Relaxed surfaces of LiCuRh8In10 (P4/m)

Miller indices refer to the conventional cell with roughly a = 7.2 Å, c = 6.3 Å. A slab's termination, or an adsorbate's site, needn't be the most stable one. Unless it was free, the lattice is the bulk crystal's, which may come from another functional.

A (310) slab (5 Cu, 50 In, 5 Li and 40 Rh atoms), relaxed in r2SCAN+rVV10:
100
Lattice="6.2663 0 0 0 22.8847 0 0 0 23.6184" pbc="T T F"
Li 0 8.841 6.539
In 1.571 1.98 6.952
In 4.695 1.98 6.952
In 1.604 11.43 7.022
In 4.662 11.43 7.022
In 1.562 15.891 6.987
In 4.704 15.891 6.987
Cu 3.133 8.785 7.15
In 1.572 20.394 7.129
In 4.695 20.394 7.129
In 1.605 6.375 7.155
In 4.661 6.375 7.155
Rh 0 18.141 7.322
Rh 3.133 18.127 7.323
Rh 0 13.632 7.358
Rh 3.133 13.654 7.373
Rh 0 22.676 7.422
Rh 3.133 22.661 7.445
Rh 3.133 4.092 7.628
Rh 0 4.166 7.562
In 1.551 9.031 9.314
In 4.715 9.031 9.314
Li 0 2.095 9.431
Rh 0 11.278 9.374
Rh 3.133 11.275 9.417
Rh 0 6.798 9.539
In 1.565 13.605 9.524
In 4.702 13.605 9.524
Rh 0 15.882 9.47
Rh 3.133 15.862 9.474
In 1.57 18.135 9.469
In 4.696 18.135 9.469
Cu 3.133 2.062 9.554
Rh 3.133 6.794 9.566
In 1.565 22.623 9.561
In 4.702 22.623 9.561
In 1.565 4.498 9.714
In 4.701 4.498 9.714
Rh 0 20.342 9.727
Rh 3.133 20.327 9.751
Rh 3.133 9.13 11.639
Rh 0 9.154 11.654
In 1.564 11.389 11.674
In 4.702 11.389 11.674
In 1.567 15.951 11.695
In 4.7 15.951 11.695
Rh 0 0.103 11.778
Rh 3.133 0.123 11.762
In 1.556 6.865 11.809
In 4.711 6.865 11.809
Rh 0 13.628 11.841
Li 0 18.308 11.809
Cu 3.133 18.308 11.809
In 1.564 2.342 11.945
In 4.702 2.342 11.945
Rh 3.133 13.608 11.856
In 1.567 20.664 11.924
In 4.7 20.664 11.924
Rh 0 4.577 11.965
Rh 3.133 4.601 11.979
In 1.565 9.233 13.905
In 4.701 9.233 13.905
Rh 0 16.274 13.891
Rh 3.133 16.289 13.867
In 1.565 0.126 14.094
In 4.702 0.126 14.094
Rh 0 6.933 14.08
Rh 3.133 6.937 14.052
Cu 3.133 11.669 14.065
In 1.565 13.993 14.057
In 4.702 13.993 14.057
In 1.57 18.481 14.149
In 4.696 18.481 14.149
Rh 0 20.733 14.148
Rh 3.133 20.753 14.145
Rh 0 2.453 14.244
Rh 3.133 2.456 14.201
Li 0 11.636 14.187
In 1.551 4.7 14.305
In 4.715 4.7 14.305
Rh 3.133 9.639 15.99
Rh 0 9.565 16.057
Rh 3.133 0.077 16.245
Rh 0 13.94 16.197
Rh 3.133 13.954 16.174
Rh 0 0.098 16.261
Rh 0 18.475 16.297
Rh 3.133 18.488 16.296
Cu 3.133 4.946 16.468
In 1.605 7.356 16.463
In 4.661 7.356 16.463
In 1.572 16.221 16.489
In 4.695 16.221 16.489
In 1.604 2.3 16.596
In 4.662 2.3 16.596
In 1.562 20.725 16.631
In 4.704 20.725 16.631
In 1.571 11.751 16.666
In 4.695 11.751 16.666
Li 0 4.89 17.079

A (122) slab (5 Cu, 50 In, 5 Li and 40 Rh atoms), relaxed in r2SCAN+rVV10:
100
Lattice="9.5728 0 0 -4.1019 15.2291 0 0 0 23.4275" pbc="T T F"
Li -3.904 15.212 6.768
In 4.897 6.789 6.887
In 6.028 9.896 6.887
In 8.146 2.473 7.038
In -0.276 5.286 7.049
In 2.787 14.325 7.02
In 2.992 0.815 7.124
In 3.97 3.766 7.103
In 0.819 8.274 7.08
In 1.778 11.312 7.055
In -2.398 12.711 7.056
Cu -1.939 7.559 7.284
Rh 4.446 12.155 7.311
Rh 0.156 13.592 7.345
Rh 1.281 3.007 7.382
Rh 6.598 4.751 7.366
Rh 2.33 5.996 7.409
Rh 3.462 9.057 7.379
Rh -0.865 10.416 7.355
Rh 5.662 1.486 7.484
Li 5.525 8.327 9.251
Cu 7.59 0.804 9.426
In 0.718 1.495 9.428
In 3.946 10.634 9.438
In -0.315 12.071 9.45
In 5.028 13.669 9.366
Rh -1.922 14.418 9.4
In 0.797 15.12 9.448
In 6.064 3.121 9.478
In 1.819 4.494 9.547
Rh 4.461 5.35 9.532
In 7.161 6.057 9.525
Rh 0.217 6.798 9.524
In 2.863 7.542 9.491
In -1.347 9.055 9.496
Rh 1.331 9.791 9.542
Rh -2.97 11.317 9.486
Rh 2.342 12.85 9.474
Rh 3.454 2.224 9.606
Rh -0.828 3.799 9.559
In -2.434 12.894 11.643
Rh -4.061 15.198 11.591
In 2.739 0.651 11.687
Li 5.471 1.474 11.714
In 8.203 2.297 11.74
In 5.015 6.816 11.725
Rh -1.927 7.579 11.708
In 0.748 8.322 11.741
Cu 3.42 9.088 11.714
In 6.092 9.854 11.686
Rh -0.806 10.598 11.72
In 1.824 11.361 11.703
Rh 4.491 12.102 11.661
Rh 0.252 13.655 11.672
In 2.914 14.365 11.661
Rh 1.328 2.978 11.836
In 3.926 3.811 11.767
Rh 6.588 4.521 11.755
In -0.299 5.282 11.784
Rh 2.349 6.074 11.766
Rh 7.487 0.723 13.821
Rh 0.237 6.86 13.942
Rh 5.508 8.385 13.886
In -1.386 9.122 13.932
In 3.977 10.634 13.937
Rh -2.95 11.379 13.904
In -0.321 12.119 13.903
Rh 2.379 12.826 13.895
In 5.021 13.682 13.88
Rh -1.905 14.377 13.868
In 0.775 15.055 13.95
In 0.651 1.452 14
Cu 3.352 2.143 14.002
In 6.043 3.056 13.98
Rh -0.811 3.758 14.028
Rh 4.498 5.326 13.954
In 7.155 6.105 13.978
In 2.894 7.543 13.989
In 1.812 4.508 14.062
Li 1.315 9.849 14.177
Rh 5.28 1.461 15.944
Rh 3.378 9.119 16.049
Rh 4.51 12.18 16.018
Rh -4.014 15.169 16.046
Rh 6.684 4.584 16.083
Rh 2.394 6.021 16.117
Rh -1.868 7.76 16.072
Cu -0.794 10.617 16.143
Rh 0.241 13.425 16.062
In 7.949 2.132 16.303
In 6.021 9.903 16.348
In 2.87 14.41 16.324
In 2.796 0.474 16.389
In 4.053 3.852 16.408
In -0.335 5.465 16.372
In 5.062 6.864 16.373
In -2.457 12.89 16.379
In 0.812 8.28 16.541
In 1.943 11.387 16.541
Li 1.171 2.964 16.659

A (100) slab (4 Cu, 40 In, 4 Li and 32 Rh atoms), relaxed in r2SCAN+rVV10 with the first 36 atoms held:
80
Lattice="7.2368 0 0 0 12.5326 0 0 0 28.8136" pbc="T T F"
Rh 5.791 0 11.578
Rh 5.79 3.133 11.565
Rh 5.791 6.266 11.578
Rh 5.79 9.399 11.565
In 0.724 1.573 12.197
In 0.724 4.694 12.197
In 0.724 7.839 12.197
In 0.724 10.96 12.197
Rh 2.829 0 12.961
Rh 2.842 3.133 12.96
Rh 2.829 6.266 12.961
Rh 2.842 9.399 12.96
In 5.027 1.573 13.683
In 5.027 4.694 13.683
In 5.027 7.839 13.683
In 5.027 10.96 13.683
Li 0 0 14.407
Cu 0 3.133 14.407
Li 0 6.266 14.407
Cu 0 9.399 14.407
In 2.21 1.573 15.13
In 2.21 4.694 15.13
In 2.21 7.839 15.13
In 2.21 10.96 15.13
Rh 4.408 0 15.853
Rh 4.395 3.133 15.853
Rh 4.408 6.266 15.853
Rh 4.395 9.399 15.853
In 6.513 1.573 16.616
In 6.513 4.694 16.616
In 6.513 7.839 16.616
In 6.513 10.96 16.616
Rh 1.446 0 17.235
Rh 1.447 3.133 17.248
Rh 1.446 6.266 17.235
Rh 1.447 9.399 17.248
Li 5.133 10.98 6.693
Cu 0.159 9.432 7.525
In 2.341 7.87 7.84
In 2.254 10.962 7.813
In 2.328 1.567 7.933
In 2.325 4.696 7.934
Rh 4.376 9.424 8.732
Rh 4.302 3.129 8.827
Rh 4.267 6.268 8.81
Rh 4.269 12.507 8.77
In 6.45 1.559 9.174
In 6.452 4.696 9.196
In 6.442 7.765 9.263
In 6.466 11.036 9.328
Rh 1.375 0.018 10.028
Rh 1.324 3.129 9.984
Rh 1.36 6.26 10.006
Rh 1.381 9.385 10.048
In 3.585 7.849 10.826
In 3.575 10.951 10.817
In 3.591 1.56 10.853
In 3.582 4.701 10.856
In 3.652 1.583 17.987
In 3.662 4.685 17.997
In 3.645 7.826 17.96
In 3.655 10.967 17.957
Rh 5.855 3.119 18.765
Rh 5.862 6.285 18.785
Rh 5.913 9.395 18.829
Rh 5.877 12.526 18.808
In 0.771 4.77 19.486
In 0.795 1.499 19.55
In 0.787 7.826 19.64
In 0.785 10.962 19.617
Rh 2.97 0.001 20.004
Rh 2.968 6.241 20.044
Rh 2.935 9.395 19.987
Rh 2.86 3.158 20.081
In 4.909 7.834 20.88
In 4.912 10.962 20.88
In 4.896 1.604 20.974
In 4.983 4.695 21.001
Cu 7.078 3.166 21.289
Li 2.103 4.714 22.121

A (210) slab (4 Cu, 40 In, 4 Li and 32 Rh atoms), relaxed in r2SCAN+rVV10 with the first 30 atoms held:
80
Lattice="6.2663 0 0 0 16.1819 0 0 0 26.9445" pbc="T T F"
Rh 0 5.12 11.085
Rh 3.133 5.131 11.078
In 1.573 2.895 11.343
In 4.694 2.895 11.343
Rh 3.133 0.672 11.748
Rh 0 0.678 11.759
In 1.567 14.564 12.025
In 4.7 14.564 12.025
Rh 0 12.267 12.29
Rh 3.133 12.274 12.301
In 1.573 10.05 12.706
In 4.694 10.05 12.706
Rh 0 7.826 12.965
Rh 3.133 7.814 12.971
In 1.573 5.536 13.302
In 4.694 5.536 13.302
Li 0 3.236 13.643
Cu 3.133 3.236 13.643
In 1.573 0.936 13.984
In 4.694 0.936 13.984
Rh 0 14.829 14.321
Rh 3.133 14.84 14.314
In 1.573 12.605 14.579
In 4.694 12.605 14.579
Rh 0 10.387 14.996
Rh 3.133 10.381 14.984
In 1.567 8.091 15.261
In 4.7 8.091 15.261
Rh 0 5.795 15.526
Rh 3.133 5.801 15.538
Li 0 16.148 6.947
In 1.571 13.505 7.371
In 4.695 13.505 7.371
Cu 3.133 15.601 7.483
In 1.566 9.166 7.764
In 4.7 9.166 7.764
Rh 0 11.39 8.03
Rh 3.133 11.333 8.113
In 1.572 4.864 8.603
In 4.694 4.864 8.603
Rh 0 7.126 8.625
Rh 3.133 7.143 8.649
Rh 0 2.703 9.177
Rh 3.133 2.704 9.174
In 1.558 0.477 9.343
In 4.708 0.477 9.343
Rh 0 14.402 9.727
Rh 3.133 14.373 9.818
In 1.56 12.075 10.099
In 4.706 12.075 10.099
Li 0 9.691 10.205
Cu 3.133 9.661 10.321
In 1.563 7.373 10.762
In 4.703 7.373 10.762
In 1.57 3.576 15.907
In 4.697 3.576 15.907
Rh 0 1.35 16.143
Rh 3.133 1.344 16.149
In 1.566 15.286 16.52
In 4.7 15.286 16.52
Cu 3.133 12.997 16.998
Li 0 12.992 17.084
In 1.563 10.626 17.155
In 4.703 10.626 17.155
Rh 0 8.254 17.571
Rh 3.133 8.258 17.564
Rh 0 3.796 18.043
Rh 3.133 3.804 18.043
In 1.564 6.024 18.04
In 4.702 6.024 18.04
Rh 3.133 15.551 18.628
In 1.572 1.646 18.652
In 4.694 1.646 18.652
Rh 0 15.558 18.651
Rh 0 11.296 19.229
Rh 3.133 11.32 19.182
In 1.572 13.514 19.514
In 4.694 13.514 19.514
In 1.568 9.124 19.741
In 4.698 9.124 19.741

A (210) slab (6 Cu, 60 In, 6 Li and 48 Rh atoms), relaxed in RPBE:
120
Lattice="6.3469 0 0 0 33.4327 0 0 0 24.3698" pbc="T T F"
Li 0 32.741 7.091
In 1.598 30.242 7.4
In 4.749 30.242 7.4
Cu 3.173 32.415 7.486
In 1.598 13.715 7.674
In 4.749 13.715 7.674
In 1.593 9.31 7.908
In 4.754 9.31 7.908
In 1.589 25.938 7.911
In 4.758 25.938 7.911
Rh 0 11.555 8.338
Rh 0 28.188 8.289
Rh 3.173 11.515 8.396
Rh 3.173 28.126 8.372
In 1.584 4.837 8.622
In 4.762 4.837 8.622
Rh 3.173 7.125 8.599
Rh 0 7.154 8.591
In 1.588 21.495 8.616
In 4.759 21.495 8.616
Rh 0 23.799 8.623
Rh 3.173 23.779 8.634
Rh 0 2.657 9.229
Rh 3.173 2.668 9.24
In 1.586 17.027 9.205
In 4.761 17.027 9.205
Rh 0 19.308 9.21
Rh 3.173 19.297 9.213
In 1.595 0.379 9.317
In 4.752 0.379 9.317
Rh 0 14.771 9.782
Rh 3.173 14.751 9.817
Rh 0 31.509 9.792
Rh 3.173 31.45 9.939
In 1.582 29.125 10.358
In 4.765 29.125 10.358
Li 0 9.837 10.481
In 1.586 12.367 10.455
In 4.761 12.367 10.455
Li 0 26.565 10.478
Cu 3.173 9.849 10.565
Cu 3.173 26.529 10.578
In 1.588 7.408 10.765
In 4.759 7.408 10.765
In 1.588 24.098 10.797
In 4.759 24.098 10.797
In 1.588 2.921 11.44
In 4.759 2.921 11.44
In 1.587 19.624 11.401
In 4.76 19.624 11.401
Rh 0 5.172 11.473
Rh 3.173 5.163 11.483
Rh 0 21.874 11.504
Rh 3.173 21.855 11.524
Rh 0 0.624 11.741
Rh 3.173 0.599 11.731
Rh 0 17.304 11.692
Rh 3.173 17.272 11.675
In 1.576 15.045 12.185
In 4.771 15.045 12.185
In 1.559 31.761 12.185
In 4.787 31.761 12.185
Rh 0 29.466 12.628
Rh 3.173 29.49 12.639
Rh 0 12.785 12.678
Rh 3.173 12.817 12.695
Rh 3.173 8.235 12.846
Rh 0 8.215 12.866
Rh 0 24.917 12.897
Rh 3.173 24.927 12.887
In 1.588 27.168 12.93
In 4.759 27.168 12.93
In 1.587 10.466 12.969
In 4.76 10.466 12.969
In 1.588 5.991 13.573
In 4.759 5.991 13.573
In 1.588 22.681 13.604
In 4.759 22.681 13.604
Cu 3.173 3.561 13.791
Cu 3.173 20.24 13.804
Li 0 3.525 13.892
In 1.586 17.722 13.915
In 4.761 17.722 13.915
Li 0 20.253 13.889
In 1.582 0.965 14.011
In 4.765 0.965 14.011
Rh 3.173 32.072 14.431
Rh 0 15.318 14.587
Rh 3.173 15.338 14.553
Rh 0 32.013 14.578
Rh 0 27.432 15.141
Rh 3.173 27.421 15.13
In 1.595 29.711 15.053
In 4.752 29.711 15.053
Rh 0 10.781 15.16
Rh 3.173 10.792 15.157
In 1.586 13.063 15.165
In 4.761 13.063 15.165
Rh 0 6.291 15.747
Rh 3.173 6.31 15.735
In 1.584 25.252 15.748
In 4.762 25.252 15.748
In 1.588 8.595 15.754
In 4.759 8.595 15.754
Rh 0 22.936 15.779
Rh 3.173 22.964 15.771
Rh 3.173 1.964 15.998
Rh 0 18.535 16.032
Rh 3.173 18.574 15.974
Rh 0 1.901 16.08
In 1.589 4.151 16.458
In 4.758 4.151 16.458
In 1.593 20.779 16.462
In 4.754 20.779 16.462
In 1.598 16.375 16.695
In 4.749 16.375 16.695
Cu 3.173 31.107 16.883
In 1.598 33.28 16.969
In 4.749 33.28 16.969
Li 0 30.781 17.279

A (210) slab with H added as an adsorbate (6 Cu, 1 H, 60 In, 6 Li and 48 Rh atoms), relaxed in RPBE with the first 78 atoms held:
121
Lattice="6.3469 0 0 0 33.4327 0 0 0 24.3698" pbc="T T F"
Li 0 32.741 5.841
In 1.598 30.242 6.15
In 4.749 30.242 6.15
Cu 3.173 32.415 6.236
In 1.598 13.715 6.424
In 4.749 13.715 6.424
In 1.593 9.31 6.658
In 4.754 9.31 6.658
In 1.589 25.938 6.661
In 4.758 25.938 6.661
Rh 0 28.188 7.039
Rh 3.173 11.515 7.146
Rh 0 11.555 7.088
Rh 3.173 28.126 7.122
Rh 3.173 7.125 7.349
Rh 0 7.154 7.341
In 1.584 4.837 7.372
In 4.762 4.837 7.372
In 1.588 21.495 7.366
In 4.759 21.495 7.366
Rh 0 23.799 7.373
Rh 3.173 23.779 7.384
Rh 0 2.657 7.979
Rh 3.173 2.668 7.99
In 1.586 17.027 7.955
In 4.761 17.027 7.955
Rh 0 19.308 7.96
Rh 3.173 19.297 7.963
In 1.595 0.379 8.067
In 4.752 0.379 8.067
Rh 0 14.771 8.532
Rh 0 31.509 8.542
Rh 3.173 14.751 8.567
Rh 3.173 31.45 8.689
In 1.582 29.125 9.108
In 4.765 29.125 9.108
Li 0 9.837 9.231
In 1.586 12.367 9.205
In 4.761 12.367 9.205
Li 0 26.565 9.228
Cu 3.173 9.849 9.315
Cu 3.173 26.529 9.328
In 1.588 7.408 9.515
In 4.759 7.408 9.515
In 1.588 24.098 9.547
In 4.759 24.098 9.547
In 1.588 2.921 10.19
In 4.759 2.921 10.19
Rh 0 5.172 10.223
Rh 3.173 5.163 10.233
In 1.587 19.624 10.151
In 4.76 19.624 10.151
Rh 0 21.874 10.254
Rh 3.173 21.855 10.274
Rh 0 17.304 10.442
Rh 3.173 17.272 10.425
Rh 0 0.624 10.491
Rh 3.173 0.599 10.481
In 1.576 15.045 10.935
In 4.771 15.045 10.935
In 1.559 31.761 10.935
In 4.787 31.761 10.935
Rh 0 12.785 11.428
Rh 3.173 12.817 11.445
Rh 0 29.466 11.378
Rh 3.173 29.49 11.389
Rh 0 8.215 11.616
Rh 3.173 8.235 11.596
Rh 0 24.917 11.647
Rh 3.173 24.927 11.637
In 1.587 10.466 11.719
In 4.76 10.466 11.719
In 1.588 27.168 11.68
In 4.759 27.168 11.68
In 1.588 5.991 12.323
In 4.759 5.991 12.323
In 1.588 22.681 12.354
In 4.759 22.681 12.354
Li 0.011 3.562 12.65
Cu 3.173 3.577 12.558
Cu 3.174 20.25 12.556
Li 6.346 20.255 12.643
In 1.585 1.011 12.72
In 4.766 1.016 12.732
In 1.587 17.732 12.665
In 4.76 17.732 12.665
Rh 0.001 15.325 13.328
Rh 3.173 15.348 13.298
Rh 3.162 32.098 13.272
Rh 6.324 32.038 13.357
In 4.764 29.715 13.719
Rh 3.175 10.801 13.905
Rh 6.346 10.79 13.908
In 1.586 13.071 13.912
In 4.762 13.072 13.914
Rh 3.162 27.446 13.877
Rh 0.014 27.453 13.887
In 1.588 29.748 13.858
Rh 0.001 6.292 14.501
Rh 3.176 6.314 14.487
In 1.588 8.601 14.509
In 4.761 8.6 14.514
Rh 6.346 22.947 14.528
Rh 3.176 22.978 14.52
In 1.585 25.261 14.498
In 4.764 25.27 14.486
Rh 3.162 1.956 14.745
Rh 3.174 18.585 14.725
Rh 0.04 1.913 14.813
Rh 0 18.544 14.784
In 4.761 4.147 15.201
In 1.598 4.164 15.231
In 1.593 20.79 15.217
In 4.755 20.789 15.22
In 1.597 16.385 15.442
In 4.75 16.384 15.442
In 1.598 33.144 15.525
In 4.786 33.3 15.588
Cu 3.396 31.024 15.676
Li 5.874 30.464 16.287
H 4.08 30.538 17.002

A (210) slab with H added as an adsorbate (6 Cu, 1 H, 60 In, 6 Li and 48 Rh atoms), relaxed in RPBE with the first 78 atoms held:
121
Lattice="6.3469 0 0 0 33.4327 0 0 0 24.3698" pbc="T T F"
Li 0 32.741 5.841
In 1.598 30.242 6.15
In 4.749 30.242 6.15
Cu 3.173 32.415 6.236
In 1.598 13.715 6.424
In 4.749 13.715 6.424
In 1.593 9.31 6.658
In 4.754 9.31 6.658
In 1.589 25.938 6.661
In 4.758 25.938 6.661
Rh 0 28.188 7.039
Rh 3.173 11.515 7.146
Rh 0 11.555 7.088
Rh 3.173 28.126 7.122
Rh 3.173 7.125 7.349
Rh 0 7.154 7.341
In 1.584 4.837 7.372
In 4.762 4.837 7.372
In 1.588 21.495 7.366
In 4.759 21.495 7.366
Rh 0 23.799 7.373
Rh 3.173 23.779 7.384
Rh 0 2.657 7.979
Rh 3.173 2.668 7.99
In 1.586 17.027 7.955
In 4.761 17.027 7.955
Rh 0 19.308 7.96
Rh 3.173 19.297 7.963
In 1.595 0.379 8.067
In 4.752 0.379 8.067
Rh 0 14.771 8.532
Rh 0 31.509 8.542
Rh 3.173 14.751 8.567
Rh 3.173 31.45 8.689
In 1.582 29.125 9.108
In 4.765 29.125 9.108
Li 0 9.837 9.231
In 1.586 12.367 9.205
In 4.761 12.367 9.205
Li 0 26.565 9.228
Cu 3.173 9.849 9.315
Cu 3.173 26.529 9.328
In 1.588 7.408 9.515
In 4.759 7.408 9.515
In 1.588 24.098 9.547
In 4.759 24.098 9.547
In 1.588 2.921 10.19
In 4.759 2.921 10.19
Rh 0 5.172 10.223
Rh 3.173 5.163 10.233
In 1.587 19.624 10.151
In 4.76 19.624 10.151
Rh 0 21.874 10.254
Rh 3.173 21.855 10.274
Rh 0 17.304 10.442
Rh 3.173 17.272 10.425
Rh 0 0.624 10.491
Rh 3.173 0.599 10.481
In 1.576 15.045 10.935
In 4.771 15.045 10.935
In 1.559 31.761 10.935
In 4.787 31.761 10.935
Rh 0 12.785 11.428
Rh 3.173 12.817 11.445
Rh 0 29.466 11.378
Rh 3.173 29.49 11.389
Rh 0 8.215 11.616
Rh 3.173 8.235 11.596
Rh 0 24.917 11.647
Rh 3.173 24.927 11.637
In 1.587 10.466 11.719
In 4.76 10.466 11.719
In 1.588 27.168 11.68
In 4.759 27.168 11.68
In 1.588 5.991 12.323
In 4.759 5.991 12.323
In 1.588 22.681 12.354
In 4.759 22.681 12.354
Cu 3.173 3.565 12.545
Li 0 3.533 12.644
Cu 3.173 20.246 12.556
Li 0 20.255 12.643
In 1.587 17.729 12.666
In 4.76 17.729 12.666
In 1.581 0.974 12.763
In 4.766 0.974 12.763
Rh 3.173 32.085 13.177
Rh 0 15.324 13.331
Rh 3.173 15.346 13.298
Rh 0 32.018 13.327
In 1.601 29.741 13.775
In 4.746 29.741 13.775
Rh 0 10.786 13.908
Rh 3.173 10.799 13.907
In 1.585 13.068 13.915
In 4.762 13.068 13.915
Rh 3.173 27.434 13.881
Rh 0 27.485 13.995
Rh 0 6.288 14.502
Rh 3.173 6.307 14.487
In 1.588 8.597 14.509
In 4.759 8.597 14.509
Rh 0 22.938 14.529
Rh 3.173 22.979 14.525
In 1.579 25.253 14.483
In 4.768 25.253 14.483
Rh 3.173 18.579 14.727
Rh 0 1.897 14.836
Rh 3.173 1.951 14.755
Rh 0 18.538 14.787
In 1.59 4.145 15.208
In 4.757 4.145 15.208
In 1.594 20.784 15.215
In 4.752 20.784 15.215
In 1.597 16.379 15.444
In 4.75 16.379 15.444
H 0 27.653 15.578
Cu 3.173 31.114 15.634
In 1.585 33.265 15.719
In 4.762 33.265 15.719
Li 0 30.726 16.031

A (210) slab (6 Cu, 60 In, 6 Li and 48 Rh atoms), relaxed in RPBE with the first 78 atoms held:
120
Lattice="6.3469 0 0 0 33.4327 0 0 0 24.3698" pbc="T T F"
Li 0 32.741 5.841
In 1.598 30.242 6.15
In 4.749 30.242 6.15
Cu 3.173 32.415 6.236
In 1.598 13.715 6.424
In 4.749 13.715 6.424
In 1.593 9.31 6.658
In 4.754 9.31 6.658
In 1.589 25.938 6.661
In 4.758 25.938 6.661
Rh 0 28.188 7.039
Rh 3.173 11.515 7.146
Rh 0 11.555 7.088
Rh 3.173 28.126 7.122
Rh 3.173 7.125 7.349
Rh 0 7.154 7.341
In 1.584 4.837 7.372
In 4.762 4.837 7.372
In 1.588 21.495 7.366
In 4.759 21.495 7.366
Rh 0 23.799 7.373
Rh 3.173 23.779 7.384
Rh 0 2.657 7.979
Rh 3.173 2.668 7.99
In 1.586 17.027 7.955
In 4.761 17.027 7.955
Rh 0 19.308 7.96
Rh 3.173 19.297 7.963
In 1.595 0.379 8.067
In 4.752 0.379 8.067
Rh 0 14.771 8.532
Rh 0 31.509 8.542
Rh 3.173 14.751 8.567
Rh 3.173 31.45 8.689
In 1.582 29.125 9.108
In 4.765 29.125 9.108
Li 0 9.837 9.231
In 1.586 12.367 9.205
In 4.761 12.367 9.205
Li 0 26.565 9.228
Cu 3.173 9.849 9.315
Cu 3.173 26.529 9.328
In 1.588 7.408 9.515
In 4.759 7.408 9.515
In 1.588 24.098 9.547
In 4.759 24.098 9.547
In 1.588 2.921 10.19
In 4.759 2.921 10.19
Rh 0 5.172 10.223
Rh 3.173 5.163 10.233
In 1.587 19.624 10.151
In 4.76 19.624 10.151
Rh 0 21.874 10.254
Rh 3.173 21.855 10.274
Rh 0 17.304 10.442
Rh 3.173 17.272 10.425
Rh 0 0.624 10.491
Rh 3.173 0.599 10.481
In 1.576 15.045 10.935
In 4.771 15.045 10.935
In 1.559 31.761 10.935
In 4.787 31.761 10.935
Rh 0 12.785 11.428
Rh 3.173 12.817 11.445
Rh 0 29.466 11.378
Rh 3.173 29.49 11.389
Rh 0 8.215 11.616
Rh 3.173 8.235 11.596
Rh 0 24.917 11.647
Rh 3.173 24.927 11.637
In 1.587 10.466 11.719
In 4.76 10.466 11.719
In 1.588 27.168 11.68
In 4.759 27.168 11.68
In 1.588 5.991 12.323
In 4.759 5.991 12.323
In 1.588 22.681 12.354
In 4.759 22.681 12.354
Cu 3.172 3.563 12.541
Li 6.335 3.53 12.645
Cu 3.173 20.25 12.559
Li -0.001 20.254 12.644
In 1.582 0.987 12.747
In 1.586 17.728 12.665
In 4.76 17.728 12.665
In 4.764 0.949 12.774
Rh 3.159 32.075 13.179
Rh 0 15.319 13.33
Rh 3.173 15.342 13.298
Rh 0.006 32.018 13.3
In 1.595 29.719 13.811
In 4.756 29.718 13.788
Rh 0 10.781 13.908
Rh 3.173 10.793 13.906
In 1.585 13.064 13.916
In 4.761 13.064 13.915
Rh 0.003 27.437 13.888
Rh 3.172 27.425 13.884
Rh 0 6.282 14.501
Rh 3.171 6.3 14.486
In 1.587 8.592 14.51
In 4.758 8.59 14.507
Rh 0 22.934 14.53
Rh 3.174 22.963 14.522
In 1.584 25.252 14.499
In 4.764 25.253 14.494
Rh 3.172 1.95 14.747
Rh 3.174 18.576 14.725
Rh 0 1.885 14.834
Rh 0 18.533 14.785
In 1.586 4.136 15.21
In 4.757 4.139 15.204
In 1.592 20.778 15.222
In 4.755 20.778 15.222
In 1.597 16.376 15.442
In 4.75 16.376 15.442
Cu 3.248 31.097 15.625
In 1.595 33.226 15.633
In 4.75 33.299 15.796
Li 6.275 30.764 16.038
